Relaxed structures: P-6m2 InSe(0001) on R-3m Ba3Nb2O8(0001)

7 cells of InSe(0001) on 3 of Ba3Nb2O8(0001), with [5-4-10] along [10-10]; the film is strained by −2.3% and −2.3% in the plane and +1.7% along its normal. The learned potential PET-MAD placed the film on the substrate, for up to three pairs of terminations. DFT then relaxed up to 6 Å on each side of the interface, with the rest of the substrate held and the rest of the film rigid, and the same atoms of each slab alone.

The interface (27 Ba, 56 In, 18 Nb, 72 O and 56 Se atoms), relaxed in r2SCAN+rVV10:
229
Lattice="0 10.4028 0 -9.0091 -5.2014 0 0 0 67.2" pbc="T T F"
Ba -6.009 -0.001 6.585
Ba -0.003 -0.001 6.585
Ba -3.006 5.2 6.585
O -7.261 -2.261 7.186
O -3.414 0.047 7.162
O -7.341 2.223 7.176
O -1.335 2.223 7.176
O -4.258 2.94 7.186
O -6.417 5.249 7.162
O -0.411 5.249 7.162
O -4.338 7.424 7.176
O -1.255 8.142 7.186
Nb -3.003 1.732 7.796
Nb -6.006 6.933 7.796
Nb 0 6.933 7.796
O -5.997 -0.011 9.019
O -9.001 5.19 9.019
O -2.994 5.19 9.019
Ba -3.01 -1.724 9.235
Ba -6.013 3.478 9.235
Ba -0.007 3.478 9.235
O -9.002 1.703 9.643
O -2.996 1.703 9.643
O -5.999 6.904 9.643
Nb -6.006 0 10.865
Nb 0 0 10.865
Nb -3.003 5.202 10.865
O -7.514 -0.871 11.48
O -4.498 -0.871 11.48
O -1.508 -0.871 11.48
O -6.006 1.741 11.48
O 0 1.741 11.48
O -7.501 4.331 11.48
O -4.511 4.331 11.48
O -1.495 4.331 11.48
O -3.003 6.943 11.48
Ba -6.006 -3.468 12.176
Ba -3.003 1.734 12.176
Ba 0 6.935 12.176
Ba -3.003 -1.734 13.571
Ba -6.006 3.468 13.571
Ba 0 3.468 13.571
O -7.501 -4.331 14.268
O -6.006 -1.741 14.268
O -7.514 0.871 14.268
O -4.498 0.871 14.268
O -1.508 0.871 14.268
O -3.003 3.46 14.268
O -4.511 6.072 14.268
O -1.495 6.072 14.268
O 0 8.662 14.268
Nb -6.006 0 14.892
Nb 0 0 14.892
Nb -3.003 5.201 14.892
O -3.003 -1.734 16.132
O -6.006 3.468 16.132
O 0 3.468 16.132
Ba -6.006 -3.468 16.432
Ba -3.003 1.734 16.432
Ba 0 6.935 16.432
O -6.006 0 16.732
O 0 0 16.732
O -3.003 5.201 16.732
Nb -3.003 -1.734 17.971
Nb -6.006 3.468 17.971
Nb 0 3.468 17.971
O -7.501 -2.604 18.596
O -4.511 -2.604 18.596
O -3.003 0.007 18.596
O -7.514 2.597 18.596
O -4.498 2.597 18.596
O -1.508 2.597 18.596
O -6.006 5.209 18.596
O 0 5.209 18.596
O -1.495 7.798 18.596
Ba -6.006 0 19.293
Ba 0 0 19.293
Ba -3.003 5.201 19.293
Ba -6.006 -3.468 20.687
Ba -3.003 1.734 20.687
Ba 0 6.935 20.687
O -7.501 -0.863 21.384
O -4.511 -0.863 21.384
O -1.495 -0.863 21.384
O -6.006 1.726 21.384
O 0 1.726 21.384
O -7.514 4.338 21.384
O -4.498 4.338 21.384
O -1.508 4.338 21.384
O -3.003 6.928 21.384
Nb -3.007 -1.732 21.996
Nb -6.008 3.464 21.997
Nb -0.001 3.464 21.989
O -2.719 1.459 23.253
O -8.72 1.683 23.264
O -5.832 6.732 23.265
Ba -6.104 0.125 23.64
Ba -0.066 0.111 23.609
Ba -3.117 5.349 23.603
O -8.936 -1.855 23.827
O -5.912 3.309 23.835
O -2.993 8.503 23.835
Nb -2.934 1.729 25.072
Nb -8.997 1.821 25.089
Nb -6.023 6.917 25.099
O -3.318 3.475 25.545
O -6.439 -1.759 25.636
O -1.311 5.847 25.62
O -0.486 8.711 25.632
O -4.273 0.621 25.716
O -7.27 5.703 25.693
O -7.423 1.303 25.909
O -1.343 1.291 25.875
O -4.415 6.417 25.858
Ba -0.052 3.611 26.231
Ba -3.049 -1.727 26.258
Ba -5.876 3.485 26.259
Se -5.917 0.51 29.286
Se -3.352 3.483 29.318
Se -0.77 6.45 29.301
Se -4.633 7.197 29.336
Se -2.059 -0.222 29.377
Se -7.223 4.223 29.422
Se -8.479 -2.475 29.489
In -2.905 5.711 30.647
In -4.231 -0.967 30.669
In -8.038 -0.172 30.676
In -1.678 2.007 30.698
In -5.477 2.702 30.677
In -6.723 6.437 30.717
In -0.379 8.651 30.683
In -2.917 5.71 33.446
In -4.209 -0.976 33.455
In -8.063 -0.225 33.459
In -1.637 1.994 33.471
In -5.488 2.734 33.46
In -6.772 6.453 33.48
In -0.346 8.679 33.463
Se -8.495 -2.464 34.779
Se -2.059 -0.234 34.779
Se -5.92 0.509 34.779
Se -3.346 3.481 34.779
Se -7.208 4.224 34.779
Se -0.772 6.453 34.779
Se -4.633 7.196 34.779
Se -4.198 -0.957 37.954
Se -8.059 -0.214 37.954
Se -1.624 2.015 37.954
Se -5.485 2.759 37.954
Se -2.911 5.731 37.954
Se -6.772 6.474 37.954
Se -0.337 8.703 37.954
In -8.917 -4.673 39.274
In -6.343 -1.7 39.274
In -3.769 1.272 39.274
In -7.63 2.015 39.274
In -1.195 4.244 39.274
In -5.056 4.987 39.274
In -2.482 7.959 39.274
In -8.915 -4.683 42.056
In -6.341 -1.71 42.056
In -3.767 1.262 42.056
In -7.628 2.005 42.056
In -1.193 4.234 42.056
In -5.054 4.977 42.056
In -2.48 7.949 42.056
Se -4.196 -0.968 43.375
Se -8.057 -0.225 43.375
Se -1.621 2.004 43.375
Se -5.482 2.748 43.375
Se -2.908 5.72 43.375
Se -6.77 6.463 43.375
Se -0.335 8.692 43.375
Se -8.498 -2.451 46.542
Se -2.063 -0.222 46.542
Se -5.924 0.521 46.542
Se -3.35 3.493 46.542
Se -7.211 4.236 46.542
Se -0.776 6.465 46.542
Se -4.637 7.209 46.542
In -4.208 -0.966 47.862
In -8.069 -0.223 47.862
In -1.634 2.007 47.862
In -5.495 2.75 47.862
In -2.921 5.722 47.862
In -6.782 6.465 47.862
In -0.347 8.694 47.862
In -4.205 -0.977 50.644
In -8.066 -0.234 50.644
In -1.631 1.995 50.644
In -5.492 2.738 50.644
In -2.918 5.711 50.644
In -6.779 6.454 50.644
In -0.344 8.683 50.644
Se -8.495 -2.464 51.962
Se -2.059 -0.234 51.962
Se -5.92 0.509 51.962
Se -3.346 3.481 51.962
Se -7.208 4.224 51.962
Se -0.772 6.453 51.962
Se -4.633 7.196 51.962
Se -4.198 -0.957 55.138
Se -8.059 -0.214 55.138
Se -1.624 2.015 55.138
Se -5.485 2.759 55.138
Se -2.911 5.731 55.138
Se -6.772 6.474 55.138
Se -0.337 8.703 55.138
In -8.917 -4.673 56.457
In -6.343 -1.7 56.457
In -3.769 1.272 56.457
In -7.63 2.015 56.457
In -1.195 4.244 56.457
In -5.056 4.987 56.457
In -2.482 7.959 56.457
In -8.917 -4.669 59.242
In -6.343 -1.697 59.242
In -3.769 1.276 59.242
In -7.63 2.019 59.242
In -1.195 4.248 59.242
In -5.056 4.991 59.242
In -2.482 7.963 59.242
Se -4.198 -0.955 60.56
Se -8.059 -0.212 60.56
Se -1.624 2.017 60.56
Se -5.485 2.76 60.56
Se -2.911 5.733 60.56
Se -6.772 6.476 60.56
Se -0.337 8.705 60.56

The strained slab of P-6m2 InSe(0001) alone (56 In and 56 Se atoms), relaxed in r2SCAN+rVV10:
112
Lattice="0 10.4028 0 -9.0091 -5.2014 0 0 0 44.8" pbc="T T F"
Se -8.489 -2.463 6.798
Se -2.053 -0.234 6.798
Se -5.914 0.508 6.799
Se -3.34 3.481 6.798
Se -7.202 4.223 6.799
Se -0.767 6.453 6.798
Se -4.627 7.197 6.799
In -4.198 -0.977 8.118
In -8.06 -0.234 8.118
In -1.624 1.995 8.118
In -5.485 2.738 8.118
In -2.912 5.71 8.118
In -6.774 6.453 8.118
In -0.338 8.682 8.117
In -4.199 -0.979 10.903
In -8.06 -0.235 10.904
In -1.624 1.993 10.903
In -5.486 2.736 10.904
In -2.912 5.709 10.904
In -6.773 6.452 10.903
In -0.338 8.681 10.904
Se -8.489 -2.464 12.221
Se -2.054 -0.235 12.221
Se -5.915 0.508 12.221
Se -3.341 3.48 12.221
Se -7.202 4.223 12.221
Se -0.767 6.452 12.221
Se -4.628 7.195 12.221
Se -4.193 -0.958 15.396
Se -8.054 -0.214 15.396
Se -1.619 2.015 15.396
Se -5.48 2.758 15.396
Se -2.906 5.73 15.396
Se -6.767 6.473 15.396
Se -0.332 8.702 15.396
In -8.911 -4.673 16.716
In -6.337 -1.701 16.716
In -3.763 1.271 16.716
In -7.624 2.014 16.716
In -1.189 4.243 16.716
In -5.05 4.986 16.716
In -2.476 7.959 16.716
In -8.909 -4.683 19.498
In -6.335 -1.711 19.498
In -3.761 1.261 19.498
In -7.622 2.004 19.498
In -1.187 4.233 19.498
In -5.048 4.976 19.498
In -2.474 7.949 19.498
Se -4.19 -0.969 20.817
Se -8.051 -0.225 20.817
Se -1.616 2.004 20.817
Se -5.477 2.747 20.817
Se -2.903 5.719 20.817
Se -6.764 6.462 20.817
Se -0.329 8.691 20.817
Se -8.492 -2.452 23.985
Se -2.057 -0.223 23.985
Se -5.918 0.52 23.985
Se -3.344 3.493 23.985
Se -7.205 4.236 23.985
Se -0.77 6.465 23.985
Se -4.631 7.208 23.985
In -4.202 -0.966 25.304
In -8.063 -0.223 25.304
In -1.628 2.006 25.304
In -5.489 2.749 25.304
In -2.915 5.721 25.304
In -6.776 6.464 25.304
In -0.341 8.693 25.304
In -4.199 -0.978 28.086
In -8.06 -0.235 28.086
In -1.625 1.994 28.086
In -5.486 2.737 28.086
In -2.912 5.71 28.086
In -6.773 6.453 28.086
In -0.338 8.682 28.086
Se -8.489 -2.464 29.404
Se -2.054 -0.235 29.404
Se -5.915 0.508 29.404
Se -3.341 3.48 29.404
Se -7.202 4.223 29.404
Se -0.767 6.452 29.404
Se -4.628 7.195 29.404
Se -4.193 -0.958 32.58
Se -8.054 -0.214 32.58
Se -1.619 2.015 32.58
Se -5.48 2.758 32.58
Se -2.906 5.73 32.58
Se -6.767 6.473 32.58
Se -0.332 8.702 32.58
In -8.911 -4.673 33.899
In -6.337 -1.701 33.899
In -3.763 1.271 33.899
In -7.624 2.014 33.899
In -1.189 4.243 33.899
In -5.05 4.986 33.899
In -2.476 7.959 33.899
In -8.911 -4.67 36.684
In -6.337 -1.698 36.684
In -3.763 1.275 36.684
In -7.624 2.018 36.684
In -1.189 4.247 36.684
In -5.05 4.99 36.684
In -2.476 7.962 36.684
Se -4.192 -0.956 38.002
Se -8.053 -0.213 38.002
Se -1.618 2.017 38.002
Se -5.479 2.76 38.002
Se -2.905 5.732 38.002
Se -6.766 6.475 38.002
Se -0.331 8.704 38.002
